Relaxed structures: amorphous Al64Si25B11 oxynitride with 39% N

A learned potential made each cell by melting and quenching, and DFT then relaxed it at 0 K.

A cell of the glass, with its volume free (Al27B5N22O35Si10), relaxed in r2SCAN+rVV10:
99
Lattice="10.2979 0 0 0 10.2979 0 0 0 10.2979" pbc="T T T"
Si 1.398 4.248 0.199
B 7.827 6.927 0.272
B 7.35 9.882 0.347
O 1.964 5.741 0.544
N 1.118 0.943 0.696
Al 4.463 9.398 0.689
Si 2.671 1.576 0.914
N 2.613 3.308 0.861
Al 10.036 8.208 0.869
N 8.844 9.828 0.869
Si 8.846 3.298 0.957
O 6.233 9.447 0.973
O 7.676 4.31 1.2
O 10.252 4.307 1.172
N 4.73 5.741 1.568
O 7.764 7.15 1.623
Al 10.06 0.572 1.805
O 5.579 2.779 1.789
Al 6.113 4.452 1.941
Al 3.152 4.771 1.939
O 9.021 2.123 2.165
O 3.51 1.207 2.314
O 10.293 7.218 2.367
O 4.047 8.823 2.428
Al 0.082 5.432 2.688
Al 4.764 7.197 2.846
Si 4.705 2.156 2.981
O 0.978 2.36 3.232
Al 7.661 7.824 3.212
O 0.278 10.004 3.246
N 1.763 5.138 3.385
Si 9.712 2.768 3.552
N 3.819 3.549 3.611
N 6.272 4.76 3.728
O 6.091 7.798 3.73
N 9.271 4.347 3.759
Al 0.263 8.316 3.812
Al 4.153 9.947 3.893
N 5.314 1.095 4.142
Al 2.074 3.438 4.173
O 3.98 6.169 4.251
Si 4.795 4.679 4.44
O 2.583 0.087 4.585
Al 0.999 0.867 4.616
N 8.861 8.091 4.595
O 9.45 1.628 4.674
Al 7.694 4.347 4.685
Si 2.313 6.176 4.696
N 1.704 7.708 4.695
O 4.335 8.923 5.388
O 1.702 2.424 5.529
O 7.29 2.865 5.63
Al 6.147 1.453 5.678
Al 2.33 9.055 5.777
O 7.62 5.605 5.939
Al 8.901 6.771 5.954
N 0.451 9.981 6.038
O 4.872 4.394 6.076
Al 8.95 9.345 6.11
Al 8.677 1.918 6.236
O 10.277 5.795 6.167
N 2.321 5.422 6.274
N 7.603 0.367 6.497
Al 6.149 5.429 6.827
B 1.106 5.966 6.881
O 5.151 6.793 6.859
Si 4.58 8.277 6.862
N 9.886 2.733 7.233
O 8.921 7.949 7.246
Al 1.471 2.538 7.265
B 0.737 0.086 7.399
O 5.323 1.234 7.384
Al 3.579 4.736 7.425
O 3.029 8.447 7.374
N 1.945 0.791 7.847
O 5.664 9.05 7.787
Si 6.543 0.096 7.885
O 3.152 3.064 7.865
O 1.082 6.685 8.09
Al 3.679 1.364 8.302
O 6.355 4.498 8.262
N 10.173 9.959 8.47
Si 9.529 3.544 8.626
Al 10.129 7.995 8.611
O 8.638 4.903 8.792
O 3.708 5.729 8.896
O 0.833 3.992 9
B 7.283 5.208 8.991
N 7.32 0.199 9.335
Al 9.087 0.636 9.538
Al 2.42 7.061 9.497
Al 1.599 10.143 9.58
N 9.029 2.474 9.84
N 6.807 6.308 9.775
N 3.577 0.559 10.04
O 9.054 7.302 9.978
N 1.192 8.362 10.038
Al 4.955 6.351 10.08
O 4.029 7.881 10.125

A cell of the glass, with its volume free (Al26B4N22O34Si11), relaxed in r2SCAN+rVV10:
97
Lattice="10.3753 0 0 0 10.3753 0 0 0 10.3753" pbc="T T T"
O 6.38 0.274 0.015
O 9.666 1.201 0.019
O 1.286 2.952 0.208
Al 5.503 6.627 0.27
Al 8.37 7.704 0.264
N 9.794 6.608 0.497
N 3.939 1.928 0.56
O 6.614 7.968 0.725
N 8.656 9.442 0.677
Al 1.149 7.173 0.843
Si 2.32 1.954 0.91
Al 3.24 4.978 0.911
O 1.787 0.357 1.006
B 9.364 0.291 1.056
N 9.007 3.88 1.081
O 1.551 5.439 1.091
Si 7.006 9.605 1.07
Si 7.412 4.333 1.323
O 4.169 6.508 1.412
O 6.431 3.113 1.593
Al 10.277 4.994 1.738
Al 4.853 2.609 2.02
N 9.727 0.617 2.382
N 3.645 4.001 2.378
O 7.16 5.57 2.372
O 1.568 7.767 2.409
O 6.635 10.071 2.52
O 2.071 2.157 2.61
O 3.975 9.104 2.635
Al 3.379 7.51 2.7
Al 1.092 0.637 2.919
B 2.811 3.29 3.219
Al 5.069 10.204 3.248
O 0.044 4.608 3.487
N 4.781 1.601 3.641
Si 9.131 1.006 3.917
Al 6.452 5.921 3.897
O 5.92 7.577 4.107
O 1.602 9.747 4.087
O 7.886 1.993 4.175
Al 1.225 7.739 4.184
N 2.914 6.763 4.347
O 0.212 1.696 4.413
N 9.917 7.18 4.596
Al 6.321 1.546 4.705
N 2.61 3.447 4.674
Al 0.679 3.374 4.751
O 5.224 4.993 4.785
Al 9.448 5.444 4.847
O 8.862 10.083 4.827
O 5.892 10.072 4.992
Al 3.462 5.119 5.074
O 7.654 5.327 5.079
Al 3.805 2.031 5.283
Si 5.953 8.505 5.406
Al 9.04 8.498 5.36
B 2.076 9.841 5.403
N 2.789 0.566 5.974
N 10.087 4.18 6.04
Al 6.403 4.379 6.031
N 5.599 2.594 6.069
Al 3.139 7.372 6.069
O 7.38 8.002 6.114
N 1.77 8.59 6.122
O 4.698 8.26 6.462
N 3.34 5.766 6.887
O 9.365 8.756 7.163
B 6.391 2.512 7.317
N 7.566 3.476 7.334
Si 9.336 3.639 7.411
Al 0.729 8.514 7.622
Si 2.601 0.577 7.684
O 5.839 5.232 7.665
Si 7.858 8.307 7.738
O 3.01 2.08 8.136
O 8.365 0.563 8.216
Si 4.297 5.655 8.236
Al 4.84 8.751 8.246
N 6.561 9.243 8.212
O 10.158 2.46 8.252
O 0.538 6.925 8.301
N 5.976 1.764 8.434
N 1.136 10.207 8.419
Al 9.973 0.786 8.682
Al 7.375 4.996 8.661
Si 6.896 0.424 8.823
N 9.289 4.644 8.84
N 8.155 7.014 8.803
N 3.719 10.09 8.784
O 4.797 7.133 9.019
Si 9.737 6.237 9.129
Al 4.347 1.58 9.224
O 3.933 4.9 9.639
Al 2.267 9.724 9.961
Al 9.946 3.059 10.104
O 2.102 8.063 10.137
O 6.695 5.217 10.334

A cell of the glass, with its volume free (Al27B5N22O35Si10), relaxed in r2SCAN+rVV10:
99
Lattice="10.3941 0 0 0 10.3941 0 0 0 10.3941" pbc="T T T"
Al 5.25 0.286 0.124
O 9.665 0.516 0.104
N 2.171 0.38 0.172
Al 8.328 9.622 0.21
Al 2.848 2.042 0.268
O 0.465 5.844 0.428
Al 9.443 2.166 0.526
Al 9.218 5.231 0.601
O 6.874 0.123 0.799
Si 2.608 9.321 0.906
Al 1.57 4.332 1.017
Al 1.606 7.03 0.956
N 10.157 3.588 1.378
O 8.979 8.66 1.53
N 4.28 9.543 1.54
Al 6.306 5.359 1.597
O 2.827 3.006 1.75
O 5.328 6.83 1.858
N 1.561 8.516 1.946
O 8.059 5.626 1.989
N 2.397 5.728 1.998
Al 6.655 0.306 2.626
Si 5.022 8.271 2.595
B 4.045 0.257 2.661
N 5.06 1.269 2.671
Al 4.226 2.891 2.834
N 5.239 4.456 2.99
Al 3.949 5.908 2.98
Si 9.112 9.221 3.018
N 8.408 0.422 3.084
Si 10.199 3.567 3.094
N 6.36 8.979 3.334
N 2.846 0.14 3.42
N 0.654 2.106 3.542
O 3.871 7.664 3.59
O 8.799 2.931 3.713
N 10.313 5.127 3.732
Al 1.474 6.036 3.687
Al 8.638 5.974 3.663
Al 1.744 8.996 3.671
O 0.066 9.864 3.851
Si 9.589 1.232 3.974
N 8.615 7.909 4.124
Si 2.093 1.444 4.166
O 3.183 2.677 4.397
B 7.103 8.27 4.399
O 2.914 5.313 4.459
Al 6.098 4.267 4.605
N 1.306 7.555 4.895
N 7.621 5.164 4.975
O 6.741 2.689 5.263
Al 8.399 3.379 5.469
O 1.642 0.785 5.601
O 9.313 1.497 5.567
Al 3.042 3.98 5.643
N 6.552 7.797 5.604
Al 9.934 7.845 5.596
O 4.839 4.091 6.031
B 5.213 7.969 6.077
O 4.392 6.842 6.239
Al 2.55 6.921 6.205
O 4.612 9.125 6.446
Al 7.405 6.349 6.458
Al 5.672 2.552 6.613
O 4.692 1.221 6.698
O 9.584 9.215 6.674
O 2.672 5.242 6.873
Al 9.374 0.505 6.991
O 2.25 2.829 7.025
N 9.226 6.674 6.966
Si 1.852 1.236 7.119
N 8.765 3.741 7.254
Al 4.661 5.454 7.415
Si 4.396 10.284 7.538
O 2.356 7.645 7.763
O 2.799 0.169 7.857
O 8.045 1.131 7.859
N 6.386 5.801 7.904
O 0.459 0.994 7.991
Si 9.426 5.209 7.966
O 6.295 2.894 8.22
Al 9.364 8.139 8.217
Si 7.964 2.671 8.316
Al 2.132 4.197 8.299
O 0.568 4.937 8.29
O 3.956 4.349 8.675
B 1.811 8.097 8.881
O 5.099 10.012 8.94
N 0.519 8.611 9.116
O 8.104 8.831 9.127
B 6.999 5.477 9.186
N 8.473 5.574 9.369
Al 5.261 3.545 9.56
Al 0.693 10.357 9.563
O 8.287 2.803 9.884
O 1.904 3.337 9.88
O 2.664 8.012 10.117
O 4.605 2.007 10.261
N 6.234 4.839 10.304

A cell of the glass, with its volume free (Al26B4N22O34Si11), relaxed in r2SCAN+rVV10:
97
Lattice="10.3174 0 0 0 10.3174 0 0 0 10.3174" pbc="T T T"
N 0.641 4.341 0.059
N 7.965 3.318 0.255
O 6.433 5.809 0.283
Al 1.35 0.8 0.357
Al 7.047 9.275 0.37
Si 8.288 1.646 0.746
O 2.264 2.235 0.765
O 9.99 1.329 0.88
Al 6.297 4.094 0.875
N 5.096 9.311 0.933
Al 9.363 4.29 1.129
O 9.272 6.226 1.108
Si 1.436 3.591 1.346
Si 1.692 8.179 1.305
Al 3.943 2.903 1.437
N 2.311 9.831 1.516
O 2.552 6.911 1.697
O 7.749 8.778 1.854
N 7.633 1.499 2.242
Si 4.099 10.018 2.187
N 4.542 1.364 2.262
B 10.187 1.87 2.324
O 0.436 8.336 2.297
N 0.058 3.263 2.352
O 5.753 3.529 2.431
N 2.753 3.993 2.438
B 8.719 6.237 2.368
O 8.222 4.971 2.657
Si 6.08 1.926 2.754
Al 2.715 5.778 3.028
N 10.198 0.862 3.271
Al 1.365 10.052 3.307
Si 7.669 8.483 3.417
N 8.772 7.083 3.556
O 4.2 6.139 3.74
O 3.975 9.493 3.736
O 6.16 8.042 3.796
Al 8.331 0.953 3.89
Al 0.268 7.555 3.886
O 2.189 1.17 4.035
Al 2.903 2.789 4.055
O 1.196 6.018 4.152
O 6.472 1.457 4.26
Al 8.037 5.576 4.427
O 8.188 9.62 4.395
Si 5.303 6.92 4.615
N 1.11 8.882 4.722
Al 0.551 1.817 4.808
O 9.055 2.153 5.041
N 6.428 5.76 5.083
N 1.551 3.327 5.219
N 4.259 3.082 5.269
Al 0.699 4.883 5.532
Al 4.248 9.431 5.561
Al 5.589 1.911 5.669
Al 5.444 4.442 5.708
N 9.166 5.023 5.79
N 4.44 7.618 5.952
O 6.774 3.254 6.13
Al 8.544 3.316 6.178
Si 1.192 9.527 6.213
O 0.395 0.684 6.336
N 5.386 0.305 6.47
Al 2.891 3.742 6.58
O 2.752 10.09 6.557
O 4.104 5.216 6.662
B 3.866 6.64 6.844
O 8.083 7.635 6.853
Al 8.446 6.027 7.23
O 1.416 4.713 7.261
O 0.766 8.64 7.5
O 8.156 0.17 7.582
Si 6.421 0.481 7.778
Al 9.792 1.127 7.809
O 3.354 2.52 7.917
N 9.29 2.936 7.909
O 3.042 6.862 7.891
Al 2.797 0.693 8.12
Al 7.78 8.746 8.066
N 7.146 5.084 8.239
N 6.244 2.071 8.385
Al 0.297 4.394 8.592
O 9.701 5.983 8.567
Al 1.993 7.994 8.55
Al 7.622 3.273 8.718
N 6.108 9.386 8.802
O 1.097 0.805 8.887
Si 4.711 2.447 9.002
O 3.15 9.227 9.048
O 4.122 0.91 9.421
B 6.718 5.611 9.366
O 8.341 8.211 9.648
Si 4.641 9.602 9.673
Al 9.665 7.113 9.936
O 7.821 0.48 10.116
O 1.014 7.863 10.09
N 4.812 3.503 10.261

A cell of the glass, with its volume free (Al27B5N22O35Si10), relaxed in r2SCAN+rVV10:
99
Lattice="10.1254 0 0 0 10.1254 0 0 0 10.1254" pbc="T T T"
Al 7.726 0.686 0.059
Si 2.604 9.483 0.233
Al 9.603 2.754 0.266
Al 7.5 5.709 0.306
Al 4.648 1.757 0.403
Al 0.075 7.702 0.385
B 7.35 7.977 0.363
N 6.131 7.082 0.45
N 3.355 7.997 0.472
B 0.565 0.579 0.63
N 1.195 6.052 0.736
Si 2.888 6.409 0.89
N 7.394 9.211 1.034
N 9.367 0.963 1.317
O 6.102 1.156 1.387
N 1.837 0.31 1.555
N 8.353 4.907 1.597
O 3.532 2.232 1.675
O 0.339 3.286 1.841
Al 10.112 5.04 1.835
B 6.36 9.739 2.036
B 2.695 1.326 2.146
O 3.816 6.202 2.246
Al 5.33 7.294 2.208
O 9.798 8.104 2.155
O 5.233 9.013 2.357
Al 8.786 9.664 2.379
O 5.828 3.605 2.651
Al 6.504 1.927 3.04
Al 9.668 2.08 3.129
Al 7.4 4.512 3.093
O 7.204 0.081 3.159
O 6.126 6.069 3.152
Al 4.749 4.895 3.272
O 0.517 5.688 3.422
Al 1.475 9.934 3.416
O 2.673 1.141 3.526
N 8.032 2.698 3.749
O 1.902 8.224 3.676
Al 0.183 7.403 3.767
N 9.871 0.125 3.891
N 3.163 4.191 3.916
Al 3.722 2.465 4.193
Al 1.393 4.362 4.189
O 5.258 1.568 4.319
O 0.641 2.781 4.431
O 8.164 5.167 4.543
O 8.725 7.774 4.795
O 5.223 4.506 5.111
Si 2.492 7.964 5.249
O 5.848 8.804 5.307
Al 8.82 9.627 5.282
Al 5.833 0.355 5.515
Si 8.091 6.371 5.547
Al 8.087 2.501 5.609
O 0.99 7.291 5.631
Al 3.463 5.045 5.704
N 3.68 6.91 5.669
O 2.521 9.557 5.68
O 7.599 0.748 5.813
O 2.921 2.249 5.77
N 1.572 4.676 6.08
Al 1.113 2.784 6.233
Al 5.25 7.638 6.396
Si 2.992 0.792 6.526
Si 5.999 4.691 6.516
N 6.629 6.32 6.516
O 9.504 2.845 6.748
Si 0.733 6.035 6.714
N 7.02 3.383 6.936
N 9.151 5.89 6.879
O 9.732 9.598 6.874
N 4.595 0.614 6.953
O 1.582 1.19 7.3
O 4.504 4.719 7.346
O 7.755 8.44 7.461
B 8.644 9.376 7.743
Al 8.688 4.136 7.829
Al 7.896 6.774 8.069
O 1.274 6.431 8.167
N 4.973 8.252 8.207
Al 0.444 0.357 8.392
Si 4.912 9.97 8.435
Al 6.518 2.512 8.549
O 8.786 0.067 8.82
O 7.422 5.143 8.784
O 6.307 0.689 8.89
O 2.469 3.816 8.855
Si 4.017 4.273 8.923
O 9.907 4.139 9.193
Al 1.297 5.043 9.232
N 5.097 3.131 9.442
N 3.796 0.329 9.646
O 7.989 2.432 9.586
Si 4.67 7.332 9.59
O 0.704 1.591 9.705
N 3.877 5.79 9.706
N 8.487 7.306 9.848
N 0.931 9.27 9.802

A cell of the glass, with its volume free (Al28B5N23O35Si10), relaxed in r2SCAN+rVV10:
101
Lattice="10.4686 0 0 0 10.4686 0 0 0 10.4686" pbc="T T T"
O 2.918 7.071 0.001
O 0.558 8.66 0.405
O 8.092 8.696 0.373
Si 4.39 3.285 0.473
N 0.904 2.118 0.771
N 5.873 4.278 0.765
O 7.825 2.206 0.85
N 2.895 4.014 0.907
Si 8.308 7.168 0.911
O 2.192 0.05 1.393
Al 5.753 0.16 1.448
Al 2.919 5.822 1.428
N 4.639 9.052 1.416
Si 6.61 2.914 1.587
B 1.617 1.314 1.68
N 5.031 2.042 1.73
N 6.946 6.632 1.679
O 9.639 6.988 1.916
Al 1.33 3.554 1.989
Al 0.265 8.471 2.055
Al 5.489 7.644 2.289
O 1.389 5.447 2.377
N 4.407 6.136 2.413
Al 6.136 5.225 2.494
Al 3.181 9.456 2.486
O 10.102 3.766 2.812
N 1.953 1.981 2.93
O 7.192 3.62 2.947
Al 10.152 5.535 2.888
N 6.787 0.084 3.022
N 1.863 8.214 3.035
O 9.861 9.52 3.195
Al 3.836 1.884 3.335
Al 8.451 0.099 3.787
N 4.032 10.388 3.793
O 5.7 8.192 3.917
Al 8.709 3.46 4.027
O 3.579 3.927 3.984
B 2.343 7.412 3.999
O 9.322 1.698 4.146
O 8.905 5.45 4.144
Si 5.669 9.806 4.133
Al 4.22 5.597 4.166
O 6.003 5.448 4.339
Al 0.708 1.801 4.351
O 1.214 0.121 4.882
N 2.961 6.694 4.926
Al 10.459 9.303 4.938
O 3.766 1.84 5.158
Al 7.524 5.571 5.234
Al 2.976 0.2 5.385
Si 3.038 3.3 5.439
O 8.726 9.555 5.371
N 1.381 2.99 5.609
O 6.171 9.943 5.659
O 7.862 3.861 5.791
O 0.494 7.894 5.836
Al 7.339 8.869 6.302
O 3.363 9.185 6.431
O 3.911 4.042 6.543
N 7.327 6.87 6.592
Al 3.337 7.401 6.565
O 4.894 6.8 6.936
O 2.454 0.799 7.136
O 10.197 1.09 7.119
Al 1.184 2.108 7.196
B 6.063 6.264 7.248
Si 0.633 7.667 7.438
O 4.942 0.343 7.632
Al 7.58 3.703 7.579
Si 3.491 10.181 7.815
O 9.939 6.554 7.957
N 2.127 7.199 7.96
N 6.239 5.048 8.114
O 0.002 9.031 8.061
Al 4.478 4.223 8.171
Al 8.23 7.154 8.191
O 7.679 8.878 8.157
Si 10.17 0.112 8.369
O 7.083 2.199 8.413
O 9.069 4.1 8.404
Al 5.499 1.382 8.83
N 1.269 2.84 8.828
N 3.301 5.267 8.978
B 2.727 6.511 9.09
Si 9.709 5.317 9.197
N 3.245 9.518 9.3
O 8.996 0.305 9.384
O 0.957 0.534 9.392
N 4.462 2.746 9.351
N 5.872 7.647 9.646
Al 2.016 4.199 9.687
Si 6.917 9.026 9.694
Al 7.808 1.368 9.827
B 1.014 1.928 9.837
N 8.364 6.217 9.883
N 6.349 0.156 10.094
O 0.548 5.196 10.082
Al 6.405 5.81 10.053
Al 4.258 8.331 10.213
Al 1.748 9.699 10.27
